Relaxed structures from a DFT study of SiCl4 adsorbed on TiN(111), with a full layer of F in the places of the next N

They can include metastable forms and reference structures, such as a clean host or a free molecule. Learned potentials proposed many of the starting structures, and made any amorphous part.

A slab (Cl4F12N36O12SiTi48), relaxed in r2SCAN+rVV10 with the first 48 atoms held:
113
Lattice="10.3475 0 0 -5.1737 8.9612 0 0 0 30" pbc="T T F"
O 1.725 0 5
O 6.898 0 5
O -0.862 1.494 5
O 4.311 1.494 5
O 1.725 2.987 5
O 6.898 2.987 5
O -0.862 4.481 5
O 4.311 4.481 5
O -3.449 5.974 5
O 1.725 5.974 5
O -0.862 7.468 5
O 4.311 7.468 5
Ti 3.449 0 5.95
Ti 8.623 0 5.95
Ti 0.862 1.494 5.95
Ti 6.036 1.494 5.95
Ti -1.725 2.987 5.95
Ti 3.449 2.987 5.95
Ti 0.862 4.481 5.95
Ti 6.036 4.481 5.95
Ti -1.725 5.974 5.95
Ti 3.449 5.974 5.95
Ti -4.311 7.468 5.95
Ti 0.862 7.468 5.95
N 0 0 7.17
N 5.174 0 7.17
N 2.587 1.494 7.17
N 7.761 1.494 7.17
N 0 2.987 7.17
N 5.174 2.987 7.17
N -2.587 4.481 7.17
N 2.587 4.481 7.17
N 0 5.974 7.17
N 5.174 5.974 7.17
N -2.587 7.468 7.17
N 2.587 7.468 7.17
Ti 1.725 0 8.389
Ti 6.898 0 8.389
Ti -0.862 1.494 8.389
Ti 4.311 1.494 8.389
Ti 1.725 2.987 8.389
Ti 6.898 2.987 8.389
Ti -0.862 4.481 8.389
Ti 4.311 4.481 8.389
Ti -3.449 5.974 8.389
Ti 1.725 5.974 8.389
Ti -0.862 7.468 8.389
Ti 4.311 7.468 8.389
N 3.455 0.001 9.625
N 8.625 0.005 9.635
N 0.86 1.499 9.625
N 6.036 1.494 9.618
N -1.719 2.988 9.625
N 3.452 2.992 9.635
N 0.863 4.481 9.617
N 6.034 4.486 9.625
N -1.722 5.979 9.635
N 3.455 5.975 9.625
N -4.311 7.468 9.617
N 0.86 7.474 9.625
Ti 5.182 0.015 10.873
Ti 2.579 1.481 10.867
Ti 7.747 1.507 10.873
Ti 0.009 3.002 10.873
Ti 5.193 2.982 10.873
Ti 2.573 4.494 10.872
Ti 7.753 4.468 10.868
Ti 0.018 5.969 10.871
Ti 5.182 5.989 10.873
Ti -2.601 7.481 10.871
Ti 2.579 7.455 10.867
Ti -5.155 8.956 10.872
N 6.897 2.985 12.034
N 1.723 5.972 12.03
N -3.451 8.959 12.03
N 6.887 0.006 12.095
N -0.856 1.503 12.115
N 4.322 1.487 12.095
N 1.713 2.993 12.094
N -0.851 4.475 12.095
N 4.317 4.491 12.115
N 6.887 5.98 12.095
N -0.856 7.478 12.114
N 4.323 7.461 12.095
Ti 3.384 0.025 13.18
Ti 0.917 1.451 13.18
Ti 6.064 1.542 13.178
Ti 3.435 2.966 13.172
Ti 8.562 3.012 13.18
Ti 6.088 4.44 13.18
Ti 0.892 4.531 13.177
Ti -1.736 5.955 13.171
Ti 3.385 6 13.18
Ti 0.917 7.425 13.18
Ti -4.282 7.518 13.177
Ti 3.437 8.939 13.172
F 10.329 0.012 14.435
F 7.782 1.482 14.429
F 0.009 2.992 14.353
F 5.153 2.999 14.428
F 2.607 4.471 14.436
F -0.018 5.985 14.435
F 5.174 5.985 14.353
F -2.568 7.458 14.436
F -0.001 8.96 14.352
F 2.6 1.514 14.483
F -2.573 4.505 14.475
F 2.599 7.489 14.483
Cl 5.942 1.331 17.208
Cl -1.548 2.994 17.239
Cl 5.93 4.636 17.24
Si 6.887 2.981 17.901
Cl 6.876 2.962 19.922

A slab (Cl4F12N36O12SiTi48), relaxed in r2SCAN+rVV10 with the first 48 atoms held:
113
Lattice="10.3475 0 0 -5.1737 8.9612 0 0 0 30" pbc="T T F"
O 1.725 0 5
O 6.898 0 5
O -0.862 1.494 5
O 4.311 1.494 5
O 1.725 2.987 5
O 6.898 2.987 5
O -0.862 4.481 5
O 4.311 4.481 5
O -3.449 5.974 5
O 1.725 5.974 5
O -0.862 7.468 5
O 4.311 7.468 5
Ti 3.449 0 5.95
Ti 8.623 0 5.95
Ti 0.862 1.494 5.95
Ti 6.036 1.494 5.95
Ti -1.725 2.987 5.95
Ti 3.449 2.987 5.95
Ti 0.862 4.481 5.95
Ti 6.036 4.481 5.95
Ti -1.725 5.974 5.95
Ti 3.449 5.974 5.95
Ti -4.311 7.468 5.95
Ti 0.862 7.468 5.95
N 0 0 7.17
N 5.174 0 7.17
N 2.587 1.494 7.17
N 7.761 1.494 7.17
N 0 2.987 7.17
N 5.174 2.987 7.17
N -2.587 4.481 7.17
N 2.587 4.481 7.17
N 0 5.974 7.17
N 5.174 5.974 7.17
N -2.587 7.468 7.17
N 2.587 7.468 7.17
Ti 1.725 0 8.389
Ti 6.898 0 8.389
Ti -0.862 1.494 8.389
Ti 4.311 1.494 8.389
Ti 1.725 2.987 8.389
Ti 6.898 2.987 8.389
Ti -0.862 4.481 8.389
Ti 4.311 4.481 8.389
Ti -3.449 5.974 8.389
Ti 1.725 5.974 8.389
Ti -0.862 7.468 8.389
Ti 4.311 7.468 8.389
N 3.455 0.001 9.625
N 8.625 0.005 9.635
N 0.86 1.499 9.625
N 6.036 1.494 9.617
N -1.718 2.988 9.625
N 3.452 2.992 9.635
N 0.863 4.481 9.617
N 6.034 4.487 9.625
N -1.722 5.979 9.635
N 3.455 5.975 9.625
N -4.311 7.468 9.617
N 0.86 7.474 9.625
Ti 5.182 0.015 10.873
Ti 2.579 1.481 10.867
Ti 7.747 1.507 10.872
Ti 0.009 3.002 10.873
Ti 5.192 2.982 10.872
Ti 2.573 4.494 10.873
Ti 7.753 4.468 10.868
Ti 0.018 5.969 10.872
Ti 5.182 5.989 10.873
Ti -2.601 7.481 10.872
Ti 2.579 7.455 10.867
Ti -5.155 8.956 10.873
N 6.898 2.986 12.031
N 1.722 5.972 12.031
N -3.45 8.958 12.031
N 6.888 0.007 12.095
N -0.856 1.502 12.114
N 4.323 1.488 12.095
N 1.714 2.992 12.095
N -0.851 4.473 12.094
N 4.316 4.491 12.115
N 6.886 5.98 12.094
N -0.856 7.479 12.114
N 4.321 7.461 12.095
Ti 3.387 0.027 13.18
Ti 0.917 1.45 13.181
Ti 6.066 1.545 13.178
Ti 3.437 2.965 13.173
Ti 8.561 3.01 13.18
Ti 6.087 4.439 13.18
Ti 0.891 4.529 13.177
Ti -1.737 5.953 13.168
Ti 3.384 6 13.181
Ti 0.917 7.427 13.18
Ti -4.284 7.517 13.177
Ti 3.437 8.94 13.173
F 5.18 0.011 14.353
F 10.33 0.011 14.435
F 7.78 1.484 14.436
F 0.006 2.987 14.353
F 5.156 2.999 14.436
F 2.605 4.471 14.435
F -0.018 5.986 14.428
F 5.171 5.979 14.353
F -2.568 7.458 14.428
F 2.6 1.514 14.483
F -2.575 4.501 14.473
F 2.598 7.489 14.483
Cl -0.754 4.337 17.248
Cl 6.729 5.99 17.249
Cl -0.756 7.643 17.238
Si -1.708 5.992 17.916
Cl -1.705 5.997 19.938

A slab (Cl4F12N36O12SiTi48), relaxed in r2SCAN+rVV10 with the first 48 atoms held:
113
Lattice="10.3475 0 0 -5.1737 8.9612 0 0 0 30" pbc="T T F"
O 1.725 0 5
O 6.898 0 5
O -0.862 1.494 5
O 4.311 1.494 5
O 1.725 2.987 5
O 6.898 2.987 5
O -0.862 4.481 5
O 4.311 4.481 5
O -3.449 5.974 5
O 1.725 5.974 5
O -0.862 7.468 5
O 4.311 7.468 5
Ti 3.449 0 5.95
Ti 8.623 0 5.95
Ti 0.862 1.494 5.95
Ti 6.036 1.494 5.95
Ti -1.725 2.987 5.95
Ti 3.449 2.987 5.95
Ti 0.862 4.481 5.95
Ti 6.036 4.481 5.95
Ti -1.725 5.974 5.95
Ti 3.449 5.974 5.95
Ti -4.311 7.468 5.95
Ti 0.862 7.468 5.95
N 0 0 7.17
N 5.174 0 7.17
N 2.587 1.494 7.17
N 7.761 1.494 7.17
N 0 2.987 7.17
N 5.174 2.987 7.17
N -2.587 4.481 7.17
N 2.587 4.481 7.17
N 0 5.974 7.17
N 5.174 5.974 7.17
N -2.587 7.468 7.17
N 2.587 7.468 7.17
Ti 1.725 0 8.389
Ti 6.898 0 8.389
Ti -0.862 1.494 8.389
Ti 4.311 1.494 8.389
Ti 1.725 2.987 8.389
Ti 6.898 2.987 8.389
Ti -0.862 4.481 8.389
Ti 4.311 4.481 8.389
Ti -3.449 5.974 8.389
Ti 1.725 5.974 8.389
Ti -0.862 7.468 8.389
Ti 4.311 7.468 8.389
N 3.455 0.002 9.625
N 8.625 0.005 9.635
N 0.86 1.499 9.625
N 6.037 1.494 9.617
N -1.719 2.988 9.625
N 3.452 2.991 9.635
N 0.863 4.481 9.617
N 6.034 4.486 9.625
N -1.722 5.979 9.635
N 3.456 5.975 9.625
N -4.311 7.468 9.617
N 0.861 7.474 9.625
Ti 5.183 0.014 10.872
Ti 2.579 1.481 10.869
Ti 7.747 1.507 10.873
Ti 0.009 3.002 10.873
Ti 5.192 2.982 10.873
Ti 2.573 4.494 10.87
Ti 7.753 4.468 10.866
Ti 0.019 5.97 10.873
Ti 5.183 5.989 10.873
Ti -2.601 7.482 10.872
Ti 2.58 7.455 10.868
Ti -5.155 8.956 10.87
N 6.897 2.986 12.032
N 1.724 5.972 12.033
N -3.451 8.959 12.033
N 6.888 0.006 12.094
N -0.858 1.504 12.114
N 4.322 1.488 12.096
N 1.713 2.993 12.093
N -0.851 4.476 12.095
N 4.319 4.489 12.114
N 6.888 5.981 12.094
N -0.855 7.479 12.113
N 4.323 7.46 12.095
Ti 3.388 0.025 13.181
Ti 0.911 1.452 13.179
Ti 6.065 1.542 13.176
Ti 3.434 2.968 13.171
Ti 8.56 3.015 13.181
Ti 6.092 4.44 13.181
Ti 0.894 4.528 13.178
Ti -1.737 5.956 13.17
Ti 3.389 5.995 13.178
Ti 0.916 7.427 13.18
Ti -4.282 7.517 13.178
Ti 3.438 8.939 13.171
F 5.179 0.004 14.353
F 10.329 0.011 14.435
F 7.782 1.485 14.429
F 0.002 2.993 14.355
F 5.154 3 14.428
F 2.607 4.47 14.437
F -0.016 5.986 14.432
F 5.178 5.979 14.355
F -2.567 7.46 14.436
F 2.59 1.515 14.478
F -2.568 4.512 14.479
F 2.606 7.479 14.477
Cl 4.176 1.437 17.254
Cl 6.979 3.183 17.258
Cl 1.916 8.844 17.276
Si 6.078 1.504 17.938
Cl 6.07 1.52 19.959

A slab (Cl4F12N36O12SiTi48), relaxed in rev-vdW-DF2 with the first 48 atoms held:
113
Lattice="10.362 0 0 -5.181 8.9737 0 0 0 30.042" pbc="T T F"
O 1.727 0 5.007
O 6.908 0 5.007
O -0.863 1.496 5.007
O 4.317 1.496 5.007
O 1.727 2.991 5.007
O 6.908 2.991 5.007
O -0.863 4.487 5.007
O 4.317 4.487 5.007
O -3.454 5.982 5.007
O 1.727 5.982 5.007
O -0.863 7.479 5.007
O 4.317 7.479 5.007
Ti 3.454 0 5.958
Ti 8.635 0 5.958
Ti 0.863 1.496 5.958
Ti 6.045 1.496 5.958
Ti -1.727 2.991 5.958
Ti 3.454 2.991 5.958
Ti 0.863 4.487 5.958
Ti 6.045 4.487 5.958
Ti -1.727 5.982 5.958
Ti 3.454 5.982 5.958
Ti -4.317 7.479 5.958
Ti 0.863 7.479 5.958
N 0 0 7.18
N 5.181 0 7.18
N 2.591 1.496 7.18
N 7.772 1.496 7.18
N 0 2.991 7.18
N 5.181 2.991 7.18
N -2.591 4.487 7.18
N 2.591 4.487 7.18
N 0 5.982 7.18
N 5.181 5.982 7.18
N -2.591 7.479 7.18
N 2.591 7.479 7.18
Ti 1.727 0 8.401
Ti 6.908 0 8.401
Ti -0.863 1.496 8.401
Ti 4.317 1.496 8.401
Ti 1.727 2.991 8.401
Ti 6.908 2.991 8.401
Ti -0.863 4.487 8.401
Ti 4.317 4.487 8.401
Ti -3.454 5.982 8.401
Ti 1.727 5.982 8.401
Ti -0.863 7.479 8.401
Ti 4.317 7.479 8.401
N 3.459 0.001 9.639
N 8.637 0.004 9.647
N 0.862 1.501 9.639
N 6.045 1.496 9.633
N -1.722 2.992 9.639
N 3.456 2.995 9.647
N 0.864 4.487 9.633
N 6.043 4.492 9.639
N -1.725 5.986 9.647
N 3.459 5.984 9.639
N -4.317 7.479 9.633
N 0.862 7.483 9.639
Ti 5.188 0.012 10.887
Ti 2.585 1.486 10.88
Ti 7.76 1.506 10.885
Ti 0.007 3.003 10.887
Ti 5.196 2.987 10.885
Ti 2.579 4.498 10.885
Ti 7.766 4.477 10.881
Ti 0.015 5.978 10.884
Ti 5.188 5.994 10.887
Ti -2.602 7.489 10.884
Ti 2.584 7.468 10.88
Ti -5.166 8.97 10.885
N 6.9 0.004 12.109
N -0.859 1.503 12.127
N 4.325 1.491 12.109
N 1.718 2.996 12.108
N 6.907 2.99 12.06
N -0.855 4.482 12.109
N 4.321 4.495 12.127
N 1.726 5.981 12.058
N 6.9 5.988 12.109
N -0.859 7.487 12.126
N 4.326 7.473 12.109
N -3.455 8.973 12.058
Ti 3.403 0.02 13.197
Ti 0.907 1.462 13.197
Ti 6.067 1.534 13.195
Ti 3.443 2.973 13.192
Ti 8.586 3.011 13.196
Ti 0.887 4.527 13.195
Ti 6.086 4.455 13.196
Ti -1.737 5.966 13.192
Ti 3.403 6.003 13.197
Ti 0.906 7.444 13.197
Ti -4.294 7.518 13.195
Ti 3.444 8.955 13.192
F 5.181 -0.001 14.399
F 0.007 2.996 14.4
F 5.181 5.991 14.4
F 10.349 0.01 14.467
F 2.599 1.51 14.504
F 7.787 1.489 14.46
F 5.167 3.001 14.46
F -2.582 4.502 14.497
F 2.606 4.481 14.467
F -0.013 5.992 14.467
F -2.576 7.472 14.467
F 2.598 7.493 14.504
Cl 5.952 1.317 17.344
Cl -1.533 2.989 17.37
Cl 5.942 4.644 17.374
Si 6.905 2.977 18.04
Cl 6.897 2.959 20.074

A slab (Cl4F12N36O12SiTi48), relaxed in vdW-DF2 with the first 48 atoms held:
113
Lattice="10.6041 0 0 -5.3021 9.1834 0 0 0 30.744" pbc="T T F"
O 1.768 0 5.124
O 7.069 0 5.124
O -0.883 1.531 5.124
O 4.418 1.531 5.124
O 1.768 3.061 5.124
O 7.069 3.061 5.124
O -0.883 4.592 5.124
O 4.418 4.592 5.124
O -3.535 6.122 5.124
O 1.768 6.122 5.124
O -0.883 7.653 5.124
O 4.418 7.653 5.124
Ti 3.534 0 6.098
Ti 8.837 0 6.098
Ti 0.883 1.531 6.098
Ti 6.186 1.531 6.098
Ti -1.768 3.061 6.098
Ti 3.534 3.061 6.098
Ti 0.883 4.592 6.098
Ti 6.186 4.592 6.098
Ti -1.768 6.122 6.098
Ti 3.534 6.122 6.098
Ti -4.418 7.653 6.098
Ti 0.883 7.653 6.098
N 0 0 7.348
N 5.302 0 7.348
N 2.651 1.531 7.348
N 7.953 1.531 7.348
N 0 3.061 7.348
N 5.302 3.061 7.348
N -2.651 4.592 7.348
N 2.651 4.592 7.348
N 0 6.122 7.348
N 5.302 6.122 7.348
N -2.651 7.653 7.348
N 2.651 7.653 7.348
Ti 1.768 0 8.597
Ti 7.069 0 8.597
Ti -0.883 1.531 8.597
Ti 4.418 1.531 8.597
Ti 1.768 3.061 8.597
Ti 7.069 3.061 8.597
Ti -0.883 4.592 8.597
Ti 4.418 4.592 8.597
Ti -3.535 6.122 8.597
Ti 1.768 6.122 8.597
Ti -0.883 7.653 8.597
Ti 4.418 7.653 8.597
N 3.539 0.001 9.861
N 8.839 0.003 9.867
N 0.883 1.535 9.861
N 6.186 1.531 9.856
N -1.763 3.062 9.861
N 3.536 3.064 9.868
N 0.884 4.592 9.856
N 6.185 4.596 9.861
N -1.765 6.126 9.867
N 3.539 6.123 9.861
N -4.418 7.654 9.856
N 0.882 7.657 9.861
Ti 5.308 0.01 11.14
Ti 2.646 1.522 11.133
Ti 7.943 1.54 11.137
Ti 0.006 3.072 11.139
Ti 5.316 3.057 11.137
Ti 2.641 4.602 11.138
Ti 7.948 4.583 11.134
Ti 0.013 6.118 11.137
Ti 5.308 6.133 11.139
Ti 2.646 7.644 11.133
Ti -2.662 7.662 11.137
Ti -5.289 9.18 11.138
N 7.064 0.003 12.39
N -0.88 1.535 12.406
N 4.424 1.528 12.391
N 1.761 3.065 12.39
N 7.068 3.06 12.358
N -0.877 4.589 12.391
N 4.421 4.597 12.406
N 1.766 6.121 12.356
N 7.064 6.127 12.39
N 4.425 7.65 12.391
N -0.88 7.659 12.406
N -3.536 9.182 12.356
Ti 3.496 0.017 13.5
Ti 0.919 1.507 13.5
Ti 6.201 1.557 13.498
Ti 3.525 3.045 13.496
Ti 8.802 3.078 13.498
Ti 0.9 4.62 13.499
Ti 6.218 4.57 13.498
Ti -1.776 6.108 13.495
Ti 3.496 6.141 13.5
Ti 0.918 7.628 13.5
Ti -4.402 7.681 13.499
Ti 3.526 9.167 13.496
F 0.007 3.064 14.724
F 5.301 6.13 14.724
F -0.002 9.181 14.723
F 10.595 0.009 14.772
F 2.658 1.541 14.806
F 7.965 1.526 14.765
F 5.292 3.069 14.765
F -2.644 4.603 14.796
F 2.663 4.589 14.773
F -0.009 6.13 14.773
F -2.641 7.649 14.773
F 2.656 7.664 14.806
Cl 6.087 1.367 17.649
Cl -1.605 3.048 17.667
Cl 6.085 4.73 17.664
Si 7.055 3.046 18.344
Cl 7.047 3.037 20.4
